Relaxed point defects in Cd3SiO5 (P4/nmm)

Each is one defect in a periodic cell, named by the atoms that it adds and removes. Nearby atoms may have rearranged, and its site needn't be the most stable one. Unless it was free, the lattice is the bulk crystal's, which may come from another functional.

O in place of one Si atom (Cd24O41Si7, charge +1, atomic moments summing to 0.9 μB), loosely relaxed in r2SCAN:
72
Lattice="0 0 -9.9943 6.8268 6.8268 -4.9971 6.8268 -6.8268 -4.9971" pbc="T T T"
O 9.853 -1.743 -16.029
O 11.948 0.404 -16.011
Si 8.579 -1.747 -15.007
Cd 8.557 1.707 -14.864
Cd 8.512 -5.119 -14.846
O 6.403 -5.119 -13.976
O 8.628 -3.048 -14.011
O 8.588 -0.441 -14.034
O 6.45 1.707 -14.01
O 10.662 1.706 -14.028
O 8.59 3.855 -14.035
O 5.139 -1.69 -12.998
O 11.949 -1.682 -13.021
O 5.137 5.102 -12.997
Cd 6.893 0.015 -12.559
Cd 6.891 3.403 -12.564
Cd 6.824 -3.387 -12.516
Cd 10.266 0.022 -12.504
Cd 6.83 6.807 -12.512
Cd 10.268 -3.363 -12.434
O 8.549 1.707 -11.954
O 5.154 0.538 -11.123
O 5.169 2.875 -11.113
O 5.122 -3.816 -11.013
O 3.026 -1.672 -11.033
O 7.203 -1.652 -11.024
O 9.802 -1.639 -10.981
O 11.955 0.42 -10.982
O 7.204 5.067 -11.025
O 4.419 1.71 -10.799
Cd 5.111 -1.666 -10.171
Cd 5.113 5.081 -10.172
Cd 11.942 -1.666 -10.146
Si 5.126 -5.12 -10.031
Si 1.753 -1.666 -10.012
Si 8.49 -1.661 -10.017
Si 11.938 1.707 -9.986
Si 8.491 5.076 -10.018
Cd 8.458 1.708 -9.806
O 6.427 -5.12 -9.051
O 8.493 -2.975 -9.054
O 1.802 -0.364 -9.017
O 8.449 -0.375 -9.006
O 10.627 1.707 -9.017
O 8.449 3.79 -9.006
O 4.54 1.706 -8.514
O 5.938 1.706 -8.523
O 5.123 -1.73 -8.023
Cd 10.216 -3.357 -7.605
Cd 6.819 -6.794 -7.511
Cd 3.439 -3.436 -7.508
Cd 6.819 -3.446 -7.512
Cd 10.227 0.02 -7.501
Cd 10.226 3.39 -7.499
Cd 6.811 -0.085 -7.422
Cd 3.44 -0.05 -7.438
Cd 6.81 3.497 -7.423
O 8.477 -5.119 -6.988
O 1.823 1.706 -7.042
O 8.519 1.706 -7.027
O 5.128 -3.833 -5.986
O 2.975 -1.775 -5.984
O 7.259 -1.773 -5.965
O 7.26 5.186 -5.967
O 5.111 0.384 -5.908
O 5.111 3.03 -5.908
Cd 5.115 -1.746 -5.15
Si 5.122 1.707 -4.964
Cd 1.709 1.708 -4.875
O 1.666 -0.437 -4.057
O 3.822 1.707 -3.972
Cd 3.387 -0.058 -2.61

O in place of one Si atom (Cd24O41Si7, charge -1, atomic moments summing to 0.9 μB), loosely relaxed in r2SCAN:
72
Lattice="0 0 -9.9943 6.8268 6.8268 -4.9971 6.8268 -6.8268 -4.9971" pbc="T T T"
O 11.933 -1.689 -17.969
Cd 10.265 0.018 -17.482
Cd 13.618 0.02 -17.481
O 9.825 -1.788 -15.99
O 11.939 0.394 -15.932
Si 8.527 -1.72 -15.005
Si 11.941 1.707 -14.969
Cd 8.543 1.707 -14.869
O 6.421 -5.12 -14.069
O 8.574 -0.396 -14.053
O 8.574 3.81 -14.053
O 8.468 -2.962 -13.974
O 6.436 1.707 -14.002
O 10.652 1.706 -13.973
O 11.942 -1.656 -13.071
O 5.109 -1.723 -12.973
Cd 3.439 -3.43 -12.485
Cd 6.79 -3.433 -12.484
Cd 10.29 -3.359 -12.506
Cd 6.94 0.018 -12.538
Cd 10.256 0.005 -12.508
Cd 13.639 0.013 -12.5
Cd 6.942 3.392 -12.537
O 8.23 -5.119 -11.936
O 8.578 1.707 -11.942
O 5.122 0.536 -11.293
O 5.122 2.878 -11.294
O 9.823 -1.717 -11.01
O 2.999 -1.626 -10.992
O 7.233 -1.626 -10.992
O 11.941 0.405 -11.018
O 7.233 5.039 -10.992
O 5.111 -3.807 -10.935
O 5.105 1.707 -10.461
Cd 5.116 -1.613 -10.224
Cd 5.116 5.026 -10.223
Cd 11.946 -1.683 -10.122
Si 1.7 -1.693 -10.009
Si 8.533 -1.694 -10.009
Si 8.534 5.108 -10.009
Cd 8.517 -5.12 -9.863
Cd 1.8 1.707 -9.768
Cd 8.448 1.707 -9.767
O 8.486 -3.014 -9.053
O 10.648 1.708 -9.062
O 6.403 -5.12 -8.976
O 1.642 -0.451 -8.976
O 8.587 -0.449 -8.979
O 8.588 3.864 -8.978
O 3.67 1.708 -8.656
O 6.563 1.708 -8.676
O 5.117 -1.756 -8.074
Cd 10.136 -3.424 -7.552
Cd 3.432 -3.418 -7.513
Cd 6.813 -3.425 -7.503
Cd 3.468 -0.055 -7.512
Cd 6.765 -0.053 -7.515
Cd 6.76 3.471 -7.518
O 8.81 1.707 -6.954
O 8.491 -5.119 -6.948
O 5.115 -3.817 -6.021
O 2.997 -1.696 -6.013
O 7.237 -1.695 -6.014
O 7.236 5.109 -6.014
O 5.123 0.384 -5.915
O 5.122 3.031 -5.914
Cd 5.119 -1.729 -5.126
Si 5.118 -5.12 -5.033
Si 5.121 1.707 -4.975
O 1.66 -0.399 -4.055
O 3.803 1.706 -4.01
Cd 3.308 0.012 -2.551

Cd in place of one O atom (Cd25O39Si8, charge +4), relaxed in r2SCAN:
72
Lattice="0 0 -9.9943 6.8268 6.8268 -4.9971 6.8268 -6.8268 -4.9971" pbc="T T T"
O 11.973 -1.64 -17.957
O 11.939 0.463 -16.007
O 9.84 -1.969 -15.83
Cd 11.956 -1.685 -15.273
Si 8.514 -1.166 -15.299
Cd 8.977 -3.88 -14.888
Cd 8.547 1.666 -14.561
O 6.377 -4.98 -13.981
O 6.417 1.654 -13.958
O 10.677 1.696 -13.965
O 8.551 3.788 -14.035
O 8.578 -0.813 -13.718
O 11.848 -1.705 -13.067
O 5.192 -1.6 -13.048
Cd 13.353 -0.129 -12.996
Cd 6.796 -3.285 -12.472
Cd 3.461 0.138 -12.457
Cd 6.882 3.449 -12.473
Cd 6.874 -6.698 -12.418
Cd 6.805 0.006 -12.421
Cd 10.213 0.033 -12.394
O 8.522 -4.799 -12.053
O 8.548 1.726 -12.035
O 5.047 -3.763 -11.012
O 3.029 -1.654 -11
O 5.196 3.015 -11.031
O 7.263 5.197 -10.964
O 7.253 -1.682 -10.937
O 9.879 -1.661 -10.89
O 5.11 0.436 -10.855
O 11.995 0.472 -10.888
Cd 5.122 -1.691 -10.119
Si 5.084 -5.054 -10.032
Si 1.762 -1.742 -9.995
Si 5.156 1.792 -9.965
Cd 8.549 -5.011 -9.86
Si 8.542 -1.645 -9.946
Cd 8.52 1.792 -9.902
O 6.423 -5.032 -9.066
O 1.714 -0.456 -8.953
O 8.541 -0.302 -9.012
O 3.845 1.931 -8.962
O 8.543 3.897 -8.953
O 8.543 -2.92 -8.925
O 6.45 1.814 -8.945
O 10.573 1.789 -8.9
O 5.184 -1.704 -7.956
Cd 6.685 -0.057 -7.689
Cd 10.33 -0.069 -7.59
Cd 6.699 3.623 -7.619
Cd 3.403 -3.353 -7.48
Cd 6.787 -3.373 -7.51
Cd 3.383 0.113 -7.525
Cd 3.47 3.457 -7.252
O 8.715 -4.931 -6.847
O 8.401 0.203 -6.217
O 5.132 0.465 -6.074
O 4.988 -3.782 -5.974
O 3.009 -1.603 -5.988
O 5.28 3.053 -5.952
O 7.278 5.234 -5.998
Cd 7.531 -6.113 -5.557
O 7.33 -2.271 -5.552
Cd 5.15 -1.629 -5.228
Cd 5.178 5.15 -5.105
Si 1.737 -1.624 -4.979
Si 5.18 1.71 -5.02
Si 5.016 -5.015 -4.932
O 3.836 1.739 -4.087
O 1.707 -0.319 -3.979
Cd 3.588 -3.12 -2.658
Cd 3.571 3.486 -2.671

Cd in place of one O atom (Cd25O39Si8, charge +3, atomic moments summing to 0.6 μB), relaxed in r2SCAN:
72
Lattice="0 0 -9.9943 6.8268 6.8268 -4.9971 6.8268 -6.8268 -4.9971" pbc="T T T"
O 11.97 -1.654 -17.953
O 11.938 0.458 -15.995
O 9.83 -1.962 -15.829
Cd 11.946 -1.692 -15.263
Si 8.508 -1.139 -15.323
Cd 8.957 -3.872 -14.836
Cd 8.55 1.676 -14.577
O 6.364 -4.993 -13.973
O 6.418 1.675 -13.962
O 10.684 1.716 -13.969
O 8.548 3.789 -14.031
O 8.567 -0.746 -13.751
O 11.84 -1.706 -13.062
O 5.182 -1.593 -13.039
Cd 13.352 -0.134 -12.996
Cd 6.826 -3.29 -12.487
Cd 6.879 3.453 -12.469
Cd 6.885 -6.698 -12.407
Cd 6.804 0.01 -12.435
Cd 10.213 0.04 -12.4
Cd 3.459 0.141 -12.444
Cd 10.274 -3.37 -12.28
O 8.524 -4.855 -12.041
O 8.557 1.737 -12.037
O 5.071 -3.768 -11.021
O 3.03 -1.663 -10.994
O 5.2 3.011 -11.015
O 7.256 -1.684 -10.948
O 9.878 -1.656 -10.897
O 5.139 0.43 -10.868
O 11.978 0.467 -10.882
O 7.258 5.19 -10.95
Cd 5.129 -1.695 -10.125
Si 5.095 -5.052 -10.032
Si 1.757 -1.745 -9.996
Si 8.543 -1.647 -9.954
Si 5.166 1.776 -9.961
Cd 8.556 -5.02 -9.859
Cd 8.521 1.788 -9.906
Si 11.835 1.807 -9.923
O 6.431 -5.03 -9.061
O 1.705 -0.461 -8.958
O 8.536 -0.307 -9.02
O 3.861 1.88 -8.961
O 8.547 3.891 -8.952
O 8.544 -2.924 -8.935
O 6.464 1.806 -8.946
O 10.565 1.787 -8.895
O 5.176 -1.717 -7.963
Cd 6.679 -0.067 -7.688
Cd 10.338 -0.074 -7.597
Cd 6.696 3.615 -7.615
Cd 6.796 -3.376 -7.503
Cd 3.411 -3.344 -7.485
Cd 3.372 0.123 -7.517
O 8.742 -4.907 -6.824
O 8.42 0.23 -6.248
O 5.142 0.463 -6.063
O 4.986 -3.784 -5.963
O 3.006 -1.605 -5.986
O 5.255 3.054 -5.959
O 7.274 5.222 -5.998
Cd 7.532 -6.105 -5.561
O 7.305 -2.21 -5.591
Cd 5.14 -1.626 -5.218
Cd 5.172 5.145 -5.104
Si 1.736 -1.628 -4.973
Si 5.177 1.715 -5.019
O 3.838 1.735 -4.08
O 1.713 -0.325 -3.971
Cd 3.591 -3.125 -2.652
Cd 3.563 3.479 -2.654

Cd in place of one Si atom (Cd25O40Si7, charge -1, atomic moments summing to 0.9 μB), loosely relaxed in r2SCAN:
72
Lattice="0 0 -9.9943 6.8268 6.8268 -4.9971 6.8268 -6.8268 -4.9971" pbc="T T T"
O 11.941 -1.411 -18.046
Cd 10.269 0.048 -17.468
Cd 10.27 3.371 -17.47
O 9.806 -1.725 -15.999
O 11.95 0.407 -15.883
Si 8.537 -1.715 -14.992
Cd 8.561 1.703 -14.844
O 6.412 -5.12 -14.076
O 8.515 -2.973 -13.977
O 8.566 -0.405 -14.018
O 6.447 1.706 -14.039
O 8.573 3.814 -14.022
O 10.657 1.702 -13.926
O 11.941 -1.698 -13.057
O 5.116 -1.992 -13.046
Cd 6.791 -6.778 -12.476
Cd 6.788 -3.455 -12.477
Cd 10.236 -3.349 -12.454
Cd 6.969 0.026 -12.525
Cd 10.264 -0.009 -12.5
Cd 13.64 -0.001 -12.49
Cd 6.984 3.385 -12.524
O 8.213 -5.111 -11.909
O 8.581 1.705 -11.932
O 5.119 0.191 -11.467
O 5.127 3.237 -11.481
O 2.976 -1.684 -11.003
O 7.26 -1.686 -11.002
O 9.836 -1.702 -10.977
O 11.947 0.408 -11.036
O 7.265 5.107 -11.005
O 5.12 -3.816 -10.881
Cd 5.119 -1.669 -10.224
Cd 5.123 5.089 -10.223
Cd 11.947 -1.699 -10.144
Si 1.709 -1.7 -9.995
Si 8.529 -1.699 -9.996
Cd 5.105 1.723 -10.036
Si 11.945 1.706 -10.047
Si 8.532 5.113 -9.996
Si 5.122 -5.12 -9.925
Cd 8.505 -5.12 -9.842
Cd 1.716 1.703 -9.764
Cd 8.521 1.707 -9.758
O 10.654 1.709 -9.078
O 8.498 -3.01 -9.024
O 1.682 -0.445 -8.976
O 8.552 -0.443 -8.979
O 8.55 3.858 -8.979
O 6.41 -5.121 -8.926
O 3.581 1.697 -8.611
O 6.649 1.706 -8.626
O 5.118 -1.72 -8.06
Cd 3.439 -3.417 -7.5
Cd 6.818 -3.419 -7.49
Cd 10.11 -3.422 -7.548
Cd 3.424 -0.087 -7.468
Cd 6.814 -0.076 -7.472
Cd 6.817 3.484 -7.468
O 8.498 -5.117 -6.937
O 8.845 1.712 -6.918
O 5.123 -3.823 -6.04
O 3.013 -1.718 -5.978
O 7.231 -1.713 -5.98
O 7.229 5.124 -5.979
O 5.122 0.386 -5.942
O 5.12 3.024 -5.944
Cd 5.124 -1.719 -5.147
Si 5.122 1.705 -4.991
O 1.674 -0.402 -4.026
O 3.797 1.707 -4.045
Cd 3.281 0.018 -2.545

Si in place of one O atom (Cd24O39Si9, charge +2), loosely relaxed in r2SCAN:
72
Lattice="0 0 -9.9943 6.8268 6.8268 -4.9971 6.8268 -6.8268 -4.9971" pbc="T T T"
O 11.443 -1.672 -18.207
Cd 13.006 -0.349 -17.603
O 9.772 -1.793 -15.909
O 11.714 0.36 -15.904
Cd 11.763 -1.74 -15.003
Si 11.941 1.691 -15
Cd 8.521 -5.024 -14.862
Si 8.501 -1.739 -14.906
Cd 8.548 1.773 -14.748
O 6.436 -5.049 -14.042
O 8.496 -0.387 -13.99
O 10.687 1.794 -13.955
O 6.426 1.803 -13.912
O 8.549 3.924 -13.912
O 8.515 -2.992 -13.836
O 5.05 -1.627 -13.064
Cd 6.62 -3.268 -12.642
Cd 3.459 -3.436 -12.454
Cd 10.393 -3.235 -12.521
Cd 6.767 0.042 -12.501
Cd 10.154 0.164 -12.421
Cd 6.922 3.381 -12.359
O 8.57 1.787 -11.94
O 7.213 -1.692 -11.091
O 9.798 -1.624 -11.07
O 5.076 3.027 -11.125
O 5.141 -3.86 -11.028
O 3.064 -1.717 -10.965
O 11.946 0.505 -11.046
O 5.078 0.426 -10.937
O 7.005 4.832 -10.633
Cd 11.965 -1.66 -10.3
Cd 5.177 -1.734 -10.179
Si 8.501 -1.729 -10.084
Si 5.132 1.807 -10.073
Si 1.836 -1.638 -9.92
Si 8.407 5.121 -9.917
Cd 8.542 1.696 -9.788
O 8.499 -3.098 -9.201
O 6.485 -5.153 -9.127
O 3.823 1.935 -9.064
O 8.437 -0.467 -9.042
O 10.672 1.651 -8.955
O 6.385 1.763 -9.013
O 8.815 3.838 -9.036
O 2.224 -0.349 -8.866
O 5.189 -1.763 -7.997
O 5.315 5.082 -7.888
Cd 4.274 0.226 -7.795
Cd 6.861 -3.467 -7.557
Cd 10.151 -3.435 -7.581
Cd 6.851 -6.743 -7.502
Cd 3.447 -3.356 -7.503
Cd 10.059 -0.017 -7.452
Cd 6.924 3.472 -7.492
Cd 7.083 0.002 -7.336
Si 1.695 -0.147 -7.225
O 8.525 -5.08 -6.976
O 8.496 1.768 -6.931
O 2.538 -1.375 -6.307
O 5.012 -3.749 -5.955
O 5.188 2.984 -6.004
O 7.228 -1.816 -5.933
O 5.34 0.398 -5.891
O 7.328 5.391 -5.797
Cd 5.092 -1.689 -5.203
Cd 1.785 1.666 -5.18
Si 5.098 -5.079 -4.996
Si 5.171 1.741 -4.952
O 3.808 1.664 -4.076
O 1.688 -0.385 -4.001
Cd 3.392 0.031 -2.506

Si in place of one O atom (Cd24O39Si9, charge +4), loosely relaxed in r2SCAN:
72
Lattice="0 0 -9.9943 6.8268 6.8268 -4.9971 6.8268 -6.8268 -4.9971" pbc="T T T"
Cd 10.183 -0.073 -17.422
Cd 10.068 3.227 -17.316
O 9.752 -1.811 -16.026
O 11.922 0.396 -16.028
Si 11.958 1.677 -15.024
Si 8.756 -1.951 -14.758
Cd 8.58 1.637 -14.779
Cd 8.614 -4.992 -14.621
O 6.398 -4.525 -14.13
O 6.449 1.758 -14.055
O 8.601 3.841 -14.062
O 10.714 1.715 -13.971
O 8.55 -0.571 -13.936
O 5.53 -2.09 -13.485
O 5.181 5.13 -13.065
O 12.009 -1.614 -13.048
Cd 10.298 -3.197 -12.713
Cd 10.316 0.043 -12.512
Cd 6.875 3.415 -12.539
Cd 6.842 6.659 -12.475
Cd 6.995 0.124 -12.421
Cd 7.058 -3.598 -11.998
Cd 3.101 0.352 -12.045
O 8.616 1.732 -12.005
O 3.048 -1.67 -11.06
O 5.149 0.371 -11.093
O 5.091 2.96 -11.071
O 5.078 -3.818 -10.996
O 7.263 -1.673 -10.98
O 9.875 -1.595 -11.024
O 12.069 0.52 -10.977
O 7.187 5.023 -10.927
Cd 5.084 5.082 -10.198
Si 1.719 -1.706 -10.069
Cd 5.122 -1.693 -10.142
Si 5.172 1.678 -10.072
Si 8.602 -1.687 -10.021
Si 11.85 1.701 -9.955
Si 8.508 5.042 -10.007
Cd 8.578 1.651 -9.847
O 6.496 -5.155 -9.126
O 8.673 -3.069 -9.139
O 1.675 -0.379 -9.109
O 6.472 1.698 -9.101
O 8.529 -0.466 -8.951
O 3.911 1.619 -9.025
O 8.637 3.764 -9.014
O 10.683 1.581 -8.886
O 5.339 -1.801 -8.006
Cd 6.917 -3.41 -7.739
Cd 3.437 -3.341 -7.567
Cd 3.466 -0.052 -7.6
Cd 6.819 3.386 -7.559
Cd 6.832 6.813 -7.568
Cd 6.814 0.005 -7.54
O 1.568 1.51 -7.09
O 8.462 1.629 -6.937
O 8.338 -5.024 -6.823
O 2.932 -1.665 -6.08
O 5.043 3.04 -6.079
O 7.276 5.081 -6.088
O 5.194 0.437 -6.049
O 4.934 -3.639 -5.777
O 7.27 -2.316 -5.538
Cd 5.176 5.139 -5.232
Si 5.183 1.775 -5.082
Cd 1.798 1.618 -4.924
Si 6.036 -2.97 -4.728
Cd 4.188 -0.756 -4.49
O 3.885 1.577 -4.055
O 1.845 -0.471 -4.009
Cd 3.535 3.48 -2.646

Si in place of one O atom (Cd24O39Si9, charge +6), loosely relaxed in r2SCAN:
72
Lattice="0 0 -9.9943 6.8268 6.8268 -4.9971 6.8268 -6.8268 -4.9971" pbc="T T T"
Cd 10.033 3.191 -17.277
O 9.766 -1.772 -16.072
O 11.989 0.372 -16.075
Si 8.544 -1.464 -15.168
Si 11.952 1.63 -15.032
Cd 8.584 1.716 -14.72
O 6.444 -4.491 -14.189
O 6.483 1.634 -13.954
O 10.716 1.622 -13.971
O 8.538 3.848 -14.025
O 8.515 -0.681 -13.833
O 5.544 -2.093 -13.516
O 5.127 5.088 -13.057
O 11.92 -1.714 -13.023
Cd 10.319 0.011 -12.462
Cd 6.835 3.369 -12.499
Cd 6.81 6.55 -12.501
Cd 6.969 0.149 -12.3
O 8.637 -4.864 -12.195
Cd 3.065 0.325 -12.054
Cd 6.924 -3.576 -11.997
O 8.653 1.709 -12
O 5.047 2.998 -11.067
O 5.018 -3.837 -10.961
O 3.022 -1.661 -11.007
O 7.231 -1.655 -10.98
O 9.864 -1.657 -11.041
O 5.082 0.401 -11.041
O 12.104 0.497 -10.982
O 7.188 4.993 -10.915
Cd 5.088 5.078 -10.167
Cd 5.097 -1.684 -10.141
Si 5.137 1.728 -10.057
Si 1.695 -1.692 -10.023
Si 8.583 -1.703 -10.037
Si 11.883 1.709 -10
Si 8.507 5.038 -9.991
Cd 8.584 1.673 -9.847
Cd 1.778 1.723 -9.642
O 8.626 -3.085 -9.16
O 6.506 -5.199 -9.15
O 6.46 1.75 -9.106
O 8.549 -0.46 -8.991
O 1.666 -0.4 -8.98
O 3.886 1.706 -8.989
O 8.622 3.779 -8.957
O 10.712 1.651 -8.931
O 5.305 -1.783 -8.006
Cd 6.859 -3.435 -7.816
Cd 3.404 -3.368 -7.559
Cd 3.59 -0.113 -7.613
Cd 10.306 -0.09 -7.586
Cd 6.812 0.049 -7.627
Cd 6.804 3.457 -7.581
Cd 6.801 6.793 -7.607
Cd 3.583 3.426 -7.434
O 8.562 1.406 -6.853
O 8.439 -4.904 -6.813
O 2.939 -1.68 -6.051
O 7.272 5.165 -6.066
O 5.258 0.399 -6.034
O 5.262 3.018 -5.97
O 4.98 -3.649 -5.857
O 7.228 -2.277 -5.627
Cd 5.173 5.137 -5.212
Cd 1.8 1.619 -5.002
Si 5.262 1.711 -5.032
Si 6.014 -2.954 -4.773
Cd 4.171 -0.745 -4.464
O 3.895 1.554 -4.094
O 1.808 -0.446 -4.021
Cd 3.474 3.395 -2.658

Si in place of one O atom (Cd24O39Si9, charge -2), loosely relaxed in r2SCAN:
72
Lattice="0 0 -9.9943 6.8268 6.8268 -4.9971 6.8268 -6.8268 -4.9971" pbc="T T T"
O 12.022 -1.627 -18.014
Cd 10.274 0.054 -17.506
Cd 10.273 3.352 -17.506
O 9.836 -1.652 -16.072
O 11.857 0.405 -15.887
Si 8.529 -1.678 -15.099
Si 8.529 5.088 -15.101
Cd 8.527 -5.123 -14.865
Cd 8.522 1.704 -14.862
Si 11.874 1.704 -14.914
O 6.399 -5.122 -14.154
O 8.507 -2.99 -14.193
O 8.535 -0.419 -14.061
O 8.533 3.829 -14.063
O 6.489 1.703 -13.953
O 10.553 1.706 -13.954
O 5.196 -1.788 -13.018
O 11.854 -1.778 -13.022
Cd 6.817 -3.392 -12.488
Cd 10.253 -3.389 -12.509
Cd 3.452 -0.041 -12.495
Cd 6.882 -0.031 -12.518
Cd 10.193 -0.028 -12.511
Cd 6.882 3.438 -12.519
Cd 10.191 3.437 -12.511
Cd 3.454 3.451 -12.496
Cd 6.818 6.802 -12.486
O 8.535 1.704 -11.998
O 3.009 -1.768 -11.077
O 5.179 0.401 -11.085
O 11.899 0.402 -11.065
O 5.18 3.007 -11.086
O 5.031 -3.824 -10.892
O 7.236 -1.601 -10.893
O 9.834 -1.602 -10.891
O 7.235 5.007 -10.893
Cd 5.108 -1.694 -10.174
Cd 5.108 5.101 -10.173
Si 5.144 1.705 -10.108
Si 11.926 1.705 -10.086
Si 8.534 -1.632 -9.919
Cd 8.538 1.704 -9.874
Si 8.534 5.04 -9.919
Cd 8.504 -5.121 -9.424
O 1.684 -0.427 -9.198
O 3.837 1.706 -9.197
O 6.41 1.705 -9.079
O 10.654 1.704 -9.065
O 8.535 -0.321 -8.947
O 8.536 3.73 -8.946
O 6.252 -5.121 -8.822
O 8.528 -2.853 -8.843
O 5.028 -1.639 -8.025
Cd 6.79 -3.369 -7.479
Cd 3.426 -0.028 -7.514
Cd 6.801 0.066 -7.517
Cd 6.798 3.346 -7.519
Cd 6.792 6.782 -7.478
O 8.538 1.704 -6.992
Si 1.728 1.705 -6.801
O 5.071 -3.819 -6.068
O 7.229 -1.63 -6.087
O 7.228 5.042 -6.088
O 3.006 -1.816 -5.894
O 5.214 0.406 -5.91
O 5.215 3.004 -5.909
Cd 5.133 -1.716 -5.172
Cd 5.134 5.126 -5.171
Si 5.179 1.704 -4.936
O 3.957 1.705 -3.861
O 1.701 -0.565 -3.848
O 1.705 1.705 -2.053

Si in place of one O atom (Cd24O39Si9, charge +5, atomic moments summing to 0.6 μB), loosely relaxed in r2SCAN:
72
Lattice="0 0 -9.9943 6.8268 6.8268 -4.9971 6.8268 -6.8268 -4.9971" pbc="T T T"
Cd 10.221 -0.073 -17.474
Cd 10.067 3.225 -17.319
O 9.755 -1.806 -16.056
O 11.933 0.397 -16.048
Si 11.947 1.664 -15.024
Si 8.69 -1.847 -14.881
Cd 8.582 1.646 -14.768
O 6.396 -4.523 -14.164
O 8.582 3.832 -14.066
O 6.473 1.688 -13.998
O 10.709 1.684 -13.965
O 8.535 -0.612 -13.896
O 5.53 -2.109 -13.491
O 5.17 5.14 -13.053
O 11.96 -1.658 -13.049
Cd 10.309 0.031 -12.492
Cd 6.875 3.415 -12.532
Cd 6.858 6.672 -12.47
Cd 6.978 0.146 -12.354
O 8.462 -5.182 -12.142
Cd 3.092 0.34 -12.063
Cd 6.995 -3.589 -11.987
O 8.63 1.721 -11.995
O 3.041 -1.67 -11.057
O 9.865 -1.652 -11.051
O 5.089 2.987 -11.079
O 5.051 -3.817 -10.974
O 7.245 -1.667 -10.983
O 5.098 0.396 -11.037
O 12.075 0.501 -10.997
O 7.194 5.04 -10.938
Cd 5.098 5.091 -10.201
Si 1.718 -1.706 -10.061
Cd 5.103 -1.683 -10.129
Si 5.146 1.727 -10.055
Si 8.593 -1.701 -10.034
Si 11.841 1.681 -9.981
Si 8.512 5.046 -10.013
Cd 8.561 1.663 -9.84
Cd 1.758 1.759 -9.671
O 8.657 -3.08 -9.151
O 6.496 -5.174 -9.14
O 1.698 -0.397 -9.064
O 6.444 1.723 -9.08
O 8.545 -0.469 -8.975
O 3.871 1.738 -9.003
O 8.634 3.772 -9.012
O 10.684 1.594 -8.904
O 5.33 -1.79 -7.998
Cd 6.892 -3.418 -7.771
Cd 3.425 -3.344 -7.568
Cd 3.506 -0.045 -7.602
Cd 6.819 0.012 -7.567
Cd 3.579 3.525 -7.566
Cd 6.819 6.796 -7.596
Cd 6.86 3.388 -7.531
O 8.479 1.594 -6.928
O 8.358 -4.991 -6.844
O 2.941 -1.661 -6.081
O 7.276 5.124 -6.083
O 5.211 0.435 -6.049
O 5.153 3.041 -5.997
O 4.942 -3.65 -5.787
O 7.244 -2.314 -5.57
Cd 5.183 5.153 -5.209
Si 5.225 1.744 -5.044
Cd 1.803 1.616 -4.943
Si 6.022 -2.972 -4.739
Cd 4.196 -0.763 -4.494
O 3.896 1.559 -4.055
O 1.842 -0.463 -4.018
Cd 3.534 3.46 -2.669

Si in place of one O atom (Cd24O39Si9, charge -1, atomic moments summing to 0.6 μB), loosely relaxed in r2SCAN:
72
Lattice="0 0 -9.9943 6.8268 6.8268 -4.9971 6.8268 -6.8268 -4.9971" pbc="T T T"
Cd 10.292 -3.359 -17.502
O 9.831 -1.667 -16.058
O 11.854 0.401 -15.916
Si 8.533 -1.697 -15.073
Si 8.533 5.106 -15.073
Si 11.888 1.704 -14.95
Cd 8.533 1.704 -14.839
O 8.529 -3.01 -14.151
O 6.42 -5.122 -14.141
O 8.531 -0.428 -14.046
O 6.47 1.703 -13.955
O 10.595 1.705 -13.954
O 8.53 3.838 -14.046
O 5.178 -1.763 -13.017
O 11.875 -1.76 -13.015
O 5.177 5.173 -13.017
Cd 6.78 -3.363 -12.498
Cd 10.275 -3.356 -12.482
Cd 3.465 -0.058 -12.505
Cd 6.871 -0.007 -12.498
Cd 10.196 -0.011 -12.505
Cd 6.87 3.415 -12.499
Cd 10.194 3.42 -12.504
Cd 6.779 6.772 -12.496
O 8.534 1.704 -11.984
Si 8.523 -5.122 -11.816
O 3.005 -1.752 -11.062
O 11.917 0.406 -11.063
O 5.145 3.002 -11.051
O 5.145 0.407 -11.05
O 5.028 -3.82 -10.92
O 7.231 -1.604 -10.915
O 9.837 -1.602 -10.91
O 7.229 5.011 -10.915
Cd 5.104 -1.695 -10.167
Cd 5.103 5.104 -10.167
Si 5.118 1.705 -10.063
Si 11.939 1.704 -10.076
Si 8.532 -1.641 -9.947
Cd 1.704 1.704 -9.914
Si 8.531 5.05 -9.947
Cd 8.529 1.705 -9.849
O 1.705 -0.407 -9.154
O 3.814 1.706 -9.126
O 10.663 1.704 -9.06
O 6.398 1.705 -9.05
O 6.323 -5.121 -8.916
O 8.531 -2.906 -8.915
O 8.531 -0.352 -8.947
O 8.531 3.762 -8.947
O 5.047 -1.658 -8.018
Cd 6.777 -3.361 -7.506
Cd 3.449 -0.06 -7.489
Cd 6.817 0.054 -7.501
Cd 10.252 0.051 -7.505
Cd 6.815 3.357 -7.502
Cd 10.251 3.355 -7.504
Cd 6.779 6.774 -7.505
O 8.537 1.704 -6.98
O 5.09 -3.824 -6.066
O 7.236 -1.666 -6.067
O 7.236 5.076 -6.067
O 3.009 -1.814 -5.915
O 5.21 0.401 -5.923
O 5.211 3.008 -5.922
Cd 5.138 -1.726 -5.172
Cd 5.139 5.135 -5.172
Si 5.177 1.704 -4.956
Cd 1.711 1.705 -4.423
O 1.704 -0.511 -3.919
O 3.921 1.704 -3.913
O 1.71 1.704 -2.076
